Relaxed structures from a DFT study of MoF4 adsorbed on Mo(321)

They can include metastable forms and reference structures, such as a clean host or a free molecule. Learned potentials proposed many of the starting structures, and made any amorphous part.

A slab (F4Mo67), relaxed in rev-vdW-DF2 with the first 30 atoms held:
71
Lattice="9.9571 0 0 -1.9914 11.1768 0 0 0 22.5" pbc="T T F"
Mo 0 0 6
Mo 7.966 1.863 6
Mo 5.974 3.726 6
Mo 3.983 5.588 6
Mo 1.991 7.451 6
Mo 0 9.314 6
Mo 2.987 0.532 6.841
Mo 0.996 2.395 6.841
Mo 8.961 4.258 6.841
Mo 6.97 6.121 6.841
Mo 4.978 7.983 6.841
Mo 2.987 9.846 6.841
Mo 5.974 1.065 7.683
Mo 3.983 2.927 7.683
Mo 1.991 4.79 7.683
Mo 0 6.653 7.683
Mo 7.966 8.516 7.683
Mo 5.974 10.379 7.683
Mo 8.961 1.597 8.525
Mo 6.97 3.46 8.525
Mo 4.978 5.322 8.525
Mo 2.987 7.185 8.525
Mo 0.996 9.048 8.525
Mo -0.996 10.911 8.525
Mo 3.983 0.266 9.366
Mo 1.991 2.129 9.366
Mo 0 3.992 9.366
Mo 7.966 5.854 9.366
Mo 5.974 7.717 9.366
Mo 3.983 9.58 9.366
Mo 6.993 0.794 10.209
Mo 4.999 2.653 10.214
Mo 3.007 4.518 10.215
Mo 1.016 6.384 10.218
Mo -0.981 8.238 10.176
Mo 6.992 10.106 10.217
Mo 0.047 1.304 11.068
Mo 8.008 3.17 11.065
Mo 6.012 5.032 11.066
Mo 4.019 6.913 11.083
Mo 2.035 8.764 11.076
Mo 0.05 10.607 11.063
Mo 3.031 1.833 11.902
Mo 1.034 3.7 11.908
Mo -0.972 5.565 11.89
Mo 7.004 7.428 11.868
Mo 5.018 9.297 11.905
Mo 3.03 11.132 11.918
Mo 7.98 9.816 12.723
Mo 7.99 0.529 12.764
Mo 6.006 2.378 12.756
Mo 4.012 4.254 12.765
Mo 2.013 6.088 12.763
Mo 0.005 7.973 12.762
Mo 0.966 1.09 13.463
Mo 8.949 2.957 13.496
Mo 6.982 4.813 13.491
Mo 5.019 6.654 13.466
Mo 2.992 8.511 13.624
Mo 0.981 10.415 13.57
Mo 3.994 1.605 14.211
Mo 2.003 3.399 14.237
Mo 5.979 9.045 14.202
Mo 4.02 10.909 14.226
Mo 0.08 5.254 14.294
Mo 7.952 7.151 14.275
Mo 0.687 7.909 15.226
F 0.472 9.889 15.599
F 2.672 7.9 15.651
F -1.244 8.029 16.014
F 0.786 6.042 16.116

A slab (F4Mo67), relaxed in rev-vdW-DF2 with the first 30 atoms held:
71
Lattice="9.9571 0 0 -1.9914 11.1768 0 0 0 22.5" pbc="T T F"
Mo 0 0 6
Mo 7.966 1.863 6
Mo 5.974 3.726 6
Mo 3.983 5.588 6
Mo 1.991 7.451 6
Mo 0 9.314 6
Mo 2.987 0.532 6.841
Mo 0.996 2.395 6.841
Mo 8.961 4.258 6.841
Mo 6.97 6.121 6.841
Mo 4.978 7.983 6.841
Mo 2.987 9.846 6.841
Mo 5.974 1.065 7.683
Mo 3.983 2.927 7.683
Mo 1.991 4.79 7.683
Mo 0 6.653 7.683
Mo 7.966 8.516 7.683
Mo 5.974 10.379 7.683
Mo 8.961 1.597 8.525
Mo 6.97 3.46 8.525
Mo 4.978 5.322 8.525
Mo 2.987 7.185 8.525
Mo 0.996 9.048 8.525
Mo -0.996 10.911 8.525
Mo 3.983 0.266 9.366
Mo 1.991 2.129 9.366
Mo 0 3.992 9.366
Mo 7.966 5.854 9.366
Mo 5.974 7.717 9.366
Mo 3.983 9.58 9.366
Mo 6.99 0.796 10.218
Mo 4.993 2.65 10.176
Mo 3.009 4.518 10.217
Mo 1.018 6.382 10.208
Mo -0.976 8.241 10.214
Mo 6.99 10.107 10.215
Mo 0.035 1.325 11.084
Mo 8.009 3.175 11.076
Mo 6.024 5.019 11.063
Mo 4.03 6.893 11.068
Mo 2.034 8.759 11.065
Mo 0.037 10.621 11.066
Mo 3.021 1.839 11.868
Mo 1.036 3.709 11.905
Mo -0.952 5.544 11.918
Mo 7.014 7.421 11.902
Mo 5.017 9.289 11.909
Mo 3.011 11.153 11.89
Mo 3.997 4.228 12.724
Mo 7.986 0.501 12.764
Mo 5.979 2.385 12.761
Mo 2.016 6.119 12.764
Mo 0.031 7.967 12.756
Mo 7.994 9.842 12.765
Mo 1.036 1.066 13.466
Mo 4.949 6.679 13.463
Mo 2.975 8.545 13.496
Mo 1.008 10.401 13.491
Mo 8.965 2.923 13.625
Mo 6.955 4.826 13.571
Mo 1.996 3.458 14.201
Mo 0.037 5.321 14.226
Mo 7.977 7.193 14.211
Mo 5.985 8.987 14.237
Mo 3.971 1.562 14.273
Mo 4.061 10.844 14.296
Mo 6.663 2.319 15.228
F 6.443 4.3 15.6
F 8.648 2.308 15.651
F 4.73 2.44 16.014
F 6.764 0.449 16.117

A slab (F4Mo67), relaxed in rev-vdW-DF2 with the first 30 atoms held:
71
Lattice="9.9571 0 0 -1.9914 11.1768 0 0 0 22.5" pbc="T T F"
Mo 0 0 6
Mo 7.966 1.863 6
Mo 5.974 3.726 6
Mo 3.983 5.588 6
Mo 1.991 7.451 6
Mo 0 9.314 6
Mo 2.987 0.532 6.841
Mo 0.996 2.395 6.841
Mo 8.961 4.258 6.841
Mo 6.97 6.121 6.841
Mo 4.978 7.983 6.841
Mo 2.987 9.846 6.841
Mo 5.974 1.065 7.683
Mo 3.983 2.927 7.683
Mo 1.991 4.79 7.683
Mo 0 6.653 7.683
Mo 7.966 8.516 7.683
Mo 5.974 10.379 7.683
Mo 8.961 1.597 8.525
Mo 6.97 3.46 8.525
Mo 4.978 5.322 8.525
Mo 2.987 7.185 8.525
Mo 0.996 9.048 8.525
Mo -0.996 10.911 8.525
Mo 3.983 0.266 9.366
Mo 1.991 2.129 9.366
Mo 0 3.992 9.366
Mo 7.966 5.854 9.366
Mo 5.974 7.717 9.366
Mo 3.983 9.58 9.366
Mo 6.995 0.788 10.214
Mo 4.991 2.645 10.199
Mo 3 4.518 10.203
Mo 1.016 6.378 10.216
Mo -0.97 8.245 10.216
Mo 7 10.111 10.221
Mo 7.988 3.164 11.033
Mo 0.04 1.326 11.097
Mo 6.009 5.028 11.066
Mo 4.024 6.898 11.067
Mo 2.027 8.748 11.069
Mo 0.035 10.638 11.084
Mo 3.014 1.864 11.929
Mo 1.028 3.721 11.877
Mo -0.971 5.548 11.893
Mo 7.022 7.43 11.902
Mo 5.02 9.278 11.891
Mo 3.019 11.14 11.9
Mo 7.985 0.5 12.735
Mo 5.997 2.361 12.73
Mo 4.086 4.264 12.727
Mo 2.001 6.071 12.789
Mo 0.029 7.946 12.777
Mo 8 9.852 12.763
Mo 6.953 4.84 13.456
Mo 4.944 6.694 13.496
Mo 2.947 8.516 13.486
Mo 0.993 10.399 13.47
Mo 0.986 1.111 13.616
Mo 8.88 2.922 13.557
Mo 4.042 1.578 14.222
Mo 7.974 7.179 14.231
Mo 5.958 9.006 14.205
Mo 3.983 10.86 14.207
Mo 2.156 3.495 14.271
Mo -0.048 5.311 14.302
F 8.223 2.502 15.614
F 0.599 0.894 15.808
Mo 0.227 2.859 15.825
F 2.158 3.254 16.4
F -0.244 4.761 16.379

A slab (F4Mo67), relaxed in rev-vdW-DF2 with the first 30 atoms held:
71
Lattice="9.9571 0 0 -1.9914 11.1768 0 0 0 22.5" pbc="T T F"
Mo 0 0 6
Mo 7.966 1.863 6
Mo 5.974 3.726 6
Mo 3.983 5.588 6
Mo 1.991 7.451 6
Mo 0 9.314 6
Mo 2.987 0.532 6.841
Mo 0.996 2.395 6.841
Mo 8.961 4.258 6.841
Mo 6.97 6.121 6.841
Mo 4.978 7.983 6.841
Mo 2.987 9.846 6.841
Mo 5.974 1.065 7.683
Mo 3.983 2.927 7.683
Mo 1.991 4.79 7.683
Mo 0 6.653 7.683
Mo 7.966 8.516 7.683
Mo 5.974 10.379 7.683
Mo 8.961 1.597 8.525
Mo 6.97 3.46 8.525
Mo 4.978 5.322 8.525
Mo 2.987 7.185 8.525
Mo 0.996 9.048 8.525
Mo -0.996 10.911 8.525
Mo 3.983 0.266 9.366
Mo 1.991 2.129 9.366
Mo 0 3.992 9.366
Mo 7.966 5.854 9.366
Mo 5.974 7.717 9.366
Mo 3.983 9.58 9.366
Mo 6.991 0.794 10.218
Mo 4.986 2.654 10.178
Mo 3.001 4.523 10.22
Mo 1.017 6.384 10.213
Mo -0.976 8.239 10.218
Mo 6.992 10.105 10.216
Mo 0.035 1.328 11.085
Mo 8.006 3.178 11.062
Mo 6.018 5.026 11.063
Mo 4.033 6.893 11.065
Mo 2.031 8.758 11.057
Mo 0.034 10.617 11.07
Mo 3.008 1.852 11.872
Mo 1.051 3.71 11.906
Mo -0.949 5.54 11.923
Mo 7.007 7.425 11.911
Mo 5.005 9.306 11.924
Mo 3.009 11.159 11.892
Mo 5.961 2.357 12.735
Mo 4.003 4.232 12.741
Mo 8.004 0.508 12.759
Mo 2.007 6.125 12.774
Mo 0.016 7.958 12.762
Mo 7.976 9.838 12.769
Mo 0.995 10.38 13.445
Mo 1.03 1.067 13.474
Mo 4.948 6.691 13.476
Mo 2.955 8.536 13.479
Mo 8.976 2.9 13.614
Mo 6.934 4.835 13.562
Mo 2.053 3.428 14.211
Mo 0.023 5.333 14.231
Mo 7.957 7.173 14.218
Mo 5.95 9.01 14.234
Mo 4.024 1.621 14.311
Mo 3.942 10.893 14.356
Mo 6.952 2.19 15.04
F 6.435 4.086 15.53
F 8.847 2.912 15.759
F 4.509 0.339 15.912
F 7.262 0.401 15.962
